Relaxed structures from a DFT study of AlEt3 adsorbed on bare CoSi2(111), ending in a Si-Co-Si trilayer

They can include metastable forms and reference structures, such as a clean host or a free molecule. Learned potentials proposed many of the starting structures, and made any amorphous part.

A slab (AlC6Co27H15Si54), relaxed in rev-vdW-DF2 with the first 27 atoms held:
103
Lattice="11.3464 0 0 -5.6732 9.8263 0 0 0 29.2262" pbc="T T F"
Si 0 0 5.039
Si 3.782 0 5.039
Si 7.564 0 5.039
Si -1.891 3.275 5.039
Si 1.891 3.275 5.039
Si 5.673 3.275 5.039
Si -3.782 6.551 5.039
Si 0 6.551 5.039
Si 3.782 6.551 5.039
Co 0 2.184 5.811
Co 3.782 2.184 5.811
Co 7.565 2.184 5.811
Co -1.891 5.459 5.811
Co 1.891 5.459 5.811
Co 5.673 5.459 5.811
Co -3.782 8.735 5.811
Co 0 8.735 5.811
Co 3.782 8.735 5.811
Si 1.891 1.091 6.583
Si 5.673 1.091 6.583
Si 9.455 1.091 6.583
Si 0 4.367 6.583
Si 3.782 4.367 6.583
Si 7.564 4.367 6.583
Si -1.891 7.642 6.583
Si 1.891 7.642 6.583
Si 5.673 7.642 6.583
Si 0.006 2.184 8.096
Si 3.78 2.211 8.114
Si 7.567 2.186 8.099
Si -1.885 5.455 8.099
Si 1.887 5.452 8.088
Si 5.682 5.456 8.091
Si -3.803 8.72 8.113
Si 0.02 8.71 8.114
Si 3.787 8.738 8.094
Co 1.894 1.092 8.895
Co 5.671 1.083 8.888
Co 9.461 1.093 8.897
Co 0.01 4.363 8.911
Co 7.571 4.37 8.906
Co -1.894 7.636 8.904
Co 3.784 4.401 8.959
Co 1.925 7.618 8.963
Co 5.649 7.621 8.964
Si 0.007 0.003 9.695
Si 7.565 0.003 9.676
Si -1.886 3.277 9.706
Si 1.895 3.269 9.714
Si 5.681 3.266 9.677
Si -3.776 6.548 9.721
Si -0.006 6.545 9.697
Si 3.788 6.549 9.723
Si -1.892 9.821 9.691
Si 1.892 1.092 11.206
Si 5.68 1.079 11.201
Si 9.46 1.134 11.191
Si -0.019 4.342 11.217
Si 7.595 4.35 11.207
Si -1.898 7.622 11.221
Si 3.79 4.444 11.291
Si 1.949 7.599 11.298
Si 5.63 7.602 11.296
Co -1.887 3.274 12.033
Co 1.903 3.286 12.024
Co 5.67 3.269 11.966
Co 0.013 6.547 11.996
Co 7.542 6.543 12.036
Co -1.891 9.814 11.999
Co 1.896 9.812 11.973
Co 5.673 9.825 11.994
Si 3.779 2.153 12.645
Si 3.788 8.837 12.616
Si 0.009 2.174 12.716
Si 7.551 2.174 12.698
Si 1.827 5.428 12.684
Si 5.748 5.378 12.72
Si -1.892 5.468 12.726
Co 3.809 6.569 12.723
Si -3.774 8.746 12.692
Si -0.013 8.742 12.681
H 5.278 7.66 14.543
C 4.266 7.264 14.733
Al 3.223 5.223 14.844
H 4.602 3.02 14.994
H 3.626 9.326 15.116
H 0.223 4.06 15.159
H 2.33 8.15 15.348
H 6.439 4.761 15.358
H 4.554 6.483 15.49
C 3.409 8.307 15.476
H 0.994 6.416 15.584
C 4.445 3.879 15.668
C 1.595 5.57 15.956
C 0.705 4.33 16.113
C 5.809 4.367 16.176
H 1.274 3.446 16.445
H 3.854 3.482 16.516
H 3.627 8.29 16.557
H 6.384 3.554 16.651
H -0.102 4.492 16.846
H 5.713 5.171 16.925
H 1.992 5.878 16.945

A slab (AlC6Co27H15Si54), relaxed in vdW-DF2 with the first 27 atoms held:
103
Lattice="11.6053 0 0 -5.8027 10.0505 0 0 0 29.8932" pbc="T T F"
Si 0 0 5.154
Si 3.869 0 5.154
Si 7.737 0 5.154
Si -1.934 3.35 5.154
Si 1.934 3.35 5.154
Si 5.802 3.35 5.154
Si -3.869 6.7 5.154
Si 0 6.7 5.154
Si 3.869 6.7 5.154
Co 0 2.234 5.944
Co 3.869 2.234 5.944
Co 7.737 2.234 5.944
Co -1.934 5.584 5.944
Co 1.934 5.584 5.944
Co 5.802 5.584 5.944
Co -3.869 8.934 5.944
Co 0 8.934 5.944
Co 3.869 8.934 5.944
Si 1.934 1.116 6.733
Si 5.802 1.116 6.733
Si 9.671 1.116 6.733
Si 0 4.466 6.733
Si 3.869 4.466 6.733
Si 7.737 4.466 6.733
Si -1.934 7.817 6.733
Si 1.934 7.817 6.733
Si 5.802 7.817 6.733
Si 0.01 2.228 8.278
Si 7.74 2.233 8.278
Si 3.874 2.258 8.296
Si -1.931 5.58 8.28
Si 1.931 5.574 8.274
Si 5.821 5.575 8.272
Si -3.886 8.912 8.293
Si 0.021 8.913 8.296
Si 3.876 8.942 8.277
Co 1.946 1.106 9.094
Co 5.803 1.109 9.093
Co 9.679 1.119 9.105
Co 0.007 4.461 9.115
Co 7.746 4.465 9.116
Co -1.935 7.812 9.108
Co 3.879 4.494 9.179
Co 1.965 7.799 9.179
Co 5.786 7.795 9.176
Si 0.014 0.007 9.909
Si 7.734 0.015 9.902
Si 1.934 3.328 9.905
Si 5.82 3.329 9.915
Si -1.928 3.351 9.942
Si -3.851 6.693 9.943
Si -0.014 6.693 9.908
Si 3.877 6.698 9.874
Si -1.927 10.044 9.919
Si 1.944 1.114 11.468
Si 5.822 1.111 11.468
Si 9.681 1.159 11.456
Si -0.025 4.43 11.482
Si 7.775 4.439 11.475
Si -1.923 7.78 11.489
Si 3.884 4.566 11.586
Si 2.017 7.76 11.586
Si 5.761 7.771 11.577
Co 1.951 3.365 12.245
Co 1.946 10.027 12.249
Co -1.93 3.341 12.312
Co 5.796 3.355 12.26
Co 0.047 6.676 12.251
Co 7.717 6.684 12.301
Co -5.798 10.041 12.254
Co -1.923 10.028 12.272
Si 3.869 2.188 12.94
Si 3.875 9.05 12.92
Si 0.027 2.223 13.018
Si 7.715 2.215 13.022
Si 1.937 5.55 13.004
Si 5.88 5.508 13.037
Si -1.926 5.598 13.027
Si -3.848 8.946 12.985
Si -0.013 8.934 12.983
Co 3.93 6.763 13.217
H 5.503 7.636 15.014
C 4.486 7.423 15.34
H 3.885 3.241 15.44
Al 3.026 5.686 15.428
H 4.23 9.588 15.571
H -0.06 4.913 15.688
H 6.073 4.49 15.898
H 0.984 7.218 15.964
H 2.784 8.691 16.011
C 3.873 8.668 16.039
H 4.687 6.659 16.117
C 3.927 4.056 16.17
C 1.436 6.344 16.446
C 0.355 5.247 16.645
C 5.383 4.182 16.691
H 3.28 3.728 16.996
H 5.755 3.231 17.083
H 0.761 4.364 17.147
H 4.177 8.698 17.091
H -0.483 5.608 17.249
H 1.786 6.687 17.43
H 5.465 4.917 17.498

A slab (AlC6Co27H15Si54), relaxed in rev-vdW-DF2 with the first 27 atoms held:
103
Lattice="11.3464 0 0 -5.6732 9.8263 0 0 0 29.2262" pbc="T T F"
Si 0 0 5.039
Si 3.782 0 5.039
Si 7.564 0 5.039
Si -1.891 3.275 5.039
Si 1.891 3.275 5.039
Si 5.673 3.275 5.039
Si -3.782 6.551 5.039
Si 0 6.551 5.039
Si 3.782 6.551 5.039
Co 0 2.184 5.811
Co 3.782 2.184 5.811
Co 7.565 2.184 5.811
Co -1.891 5.459 5.811
Co 1.891 5.459 5.811
Co 5.673 5.459 5.811
Co -3.782 8.735 5.811
Co 0 8.735 5.811
Co 3.782 8.735 5.811
Si 1.891 1.091 6.583
Si 5.673 1.091 6.583
Si 9.455 1.091 6.583
Si 0 4.367 6.583
Si 3.782 4.367 6.583
Si 7.564 4.367 6.583
Si -1.891 7.642 6.583
Si 1.891 7.642 6.583
Si 5.673 7.642 6.583
Si 0.001 2.186 8.082
Si 3.77 2.19 8.105
Si 7.579 2.195 8.105
Si -1.882 5.453 8.095
Si 1.891 5.454 8.083
Si 5.673 5.456 8.108
Si -3.779 8.735 8.107
Si 0.002 8.718 8.104
Si 3.789 8.732 8.105
Co 1.876 1.102 8.924
Co 5.679 1.091 8.932
Co 9.472 1.103 8.931
Co 0.016 4.356 8.863
Co 3.768 4.371 8.922
Co 7.575 4.37 8.948
Co -1.884 7.633 8.945
Co 1.893 7.623 8.932
Co 5.68 7.641 8.903
Si 3.773 0.001 9.636
Si 1.901 9.821 9.581
Si -1.881 3.28 9.716
Si 1.903 3.269 9.73
Si 5.669 3.283 9.651
Si 0.003 6.537 9.713
Si 3.799 6.552 9.721
Si 7.558 6.556 9.737
Si 5.675 9.813 9.726
Si 0.041 4.341 11.072
Si 1.865 1.123 11.231
Si 3.753 4.367 11.229
Si 5.68 7.642 11.204
Si 5.679 1.089 11.292
Si 9.475 1.15 11.257
Si 7.611 4.354 11.28
Si -1.847 7.612 11.275
Si 1.861 7.584 11.258
Co 1.912 9.803 11.831
Co 3.758 0.007 11.91
Co 5.667 3.287 11.934
Co 3.81 6.559 12.045
Co -1.768 3.35 12.06
Co 1.827 3.311 12.121
Co 0.007 6.404 12.055
Co 7.546 6.572 12.063
Co 5.666 9.805 12.054
Si 3.764 2.198 12.624
Si 3.777 8.731 12.633
Si 7.593 2.184 12.693
Si 1.997 5.507 12.743
Si 5.673 5.461 12.669
Si -3.791 8.743 12.667
Si 0.004 8.706 12.68
Si 0.004 2.073 12.751
Si -1.99 5.52 12.755
Al -0.002 4.368 13.883
C 7.635 2.05 14.61
C -0.151 8.735 14.597
H 8.604 1.572 14.843
H -1.047 8.124 14.812
H 6.848 1.331 14.886
H -0.412 9.77 14.878
H 8.202 4.11 15.101
H 1.321 7.201 15.104
H 6.461 3.786 15.225
H 1.948 8.856 15.205
C 7.458 3.351 15.391
C 1.058 8.233 15.384
C 0.108 4.354 15.86
H 1.942 3.163 16.028
H 2.224 4.91 16.04
H -0.574 3.568 16.228
H -0.294 5.313 16.231
C 1.532 4.123 16.383
H 7.572 3.17 16.472
H 0.851 8.244 16.466
H 1.567 4.113 17.484

A slab (AlC6Co27H15Si54), relaxed in vdW-DF2 with the first 27 atoms held:
103
Lattice="11.6053 0 0 -5.8027 10.0505 0 0 0 29.8932" pbc="T T F"
Si 0 0 5.154
Si 3.869 0 5.154
Si 7.737 0 5.154
Si -1.934 3.35 5.154
Si 1.934 3.35 5.154
Si 5.802 3.35 5.154
Si -3.869 6.7 5.154
Si 0 6.7 5.154
Si 3.869 6.7 5.154
Co 0 2.234 5.944
Co 3.869 2.234 5.944
Co 7.737 2.234 5.944
Co -1.934 5.584 5.944
Co 1.934 5.584 5.944
Co 5.802 5.584 5.944
Co -3.869 8.934 5.944
Co 0 8.934 5.944
Co 3.869 8.934 5.944
Si 1.934 1.116 6.733
Si 5.802 1.116 6.733
Si 9.671 1.116 6.733
Si 0 4.466 6.733
Si 3.869 4.466 6.733
Si 7.737 4.466 6.733
Si -1.934 7.817 6.733
Si 1.934 7.817 6.733
Si 5.802 7.817 6.733
Si 0.001 2.235 8.253
Si 3.85 2.243 8.289
Si 7.756 2.248 8.291
Si -1.917 5.572 8.273
Si 1.934 5.578 8.255
Si 5.804 5.582 8.291
Si -3.866 8.932 8.29
Si 0.002 8.912 8.291
Si 3.876 8.932 8.289
Co 1.911 1.125 9.13
Co 5.804 1.118 9.132
Co 9.694 1.128 9.149
Co 0.024 4.451 9.054
Co 3.85 4.478 9.129
Co 5.808 7.816 9.117
Co 7.754 4.476 9.167
Co -1.93 7.797 9.163
Co 1.94 7.792 9.151
Si 3.856 0.002 9.827
Si 7.741 0.001 9.764
Si 5.797 3.361 9.849
Si -1.919 3.356 9.945
Si 0.005 6.681 9.94
Si 1.955 3.337 9.959
Si 3.891 6.7 9.969
Si 7.723 6.711 9.989
Si 5.807 10.034 9.973
Si 0.069 4.421 11.302
Si 1.912 1.145 11.496
Si 9.7 1.196 11.543
Si 3.845 4.46 11.494
Si 1.893 7.733 11.545
Si 5.807 7.819 11.479
Si 5.811 1.111 11.579
Si 7.801 4.465 11.566
Si -1.884 7.764 11.56
Co -1.956 10.044 12.146
Co 1.967 10.015 12.059
Co 5.81 3.362 12.179
Co -1.784 3.454 12.331
Co -0.001 6.509 12.326
Co 1.883 3.377 12.396
Co 3.892 6.703 12.35
Co 7.712 6.729 12.373
Co 5.792 10.037 12.359
Si 3.864 2.239 12.925
Si 7.777 2.234 12.967
Si 5.8 5.586 12.987
Si -3.884 8.949 12.984
Si 0.006 8.892 12.952
Si 3.875 8.922 12.955
Si 0.012 2.126 13.074
Si 2.045 5.619 13.065
Si -2.056 5.659 13.112
Al -0.005 4.47 14.176
C 7.806 2.067 14.903
C -0.147 8.942 14.891
H 8.763 1.591 15.147
H -1.043 8.353 15.121
H 7.02 1.353 15.161
H -0.384 9.977 15.158
H 8.375 4.108 15.495
H 1.294 7.396 15.485
H 1.95 9.031 15.538
H 6.637 3.803 15.556
C 7.618 3.356 15.732
C 1.053 8.435 15.72
C 0.065 4.462 16.171
H 1.813 3.156 16.437
H 2.207 4.872 16.45
H -0.675 3.734 16.526
H -0.277 5.443 16.521
H 7.698 3.131 16.8
C 1.458 4.138 16.763
H 0.826 8.491 16.788
H 1.439 4.136 17.857
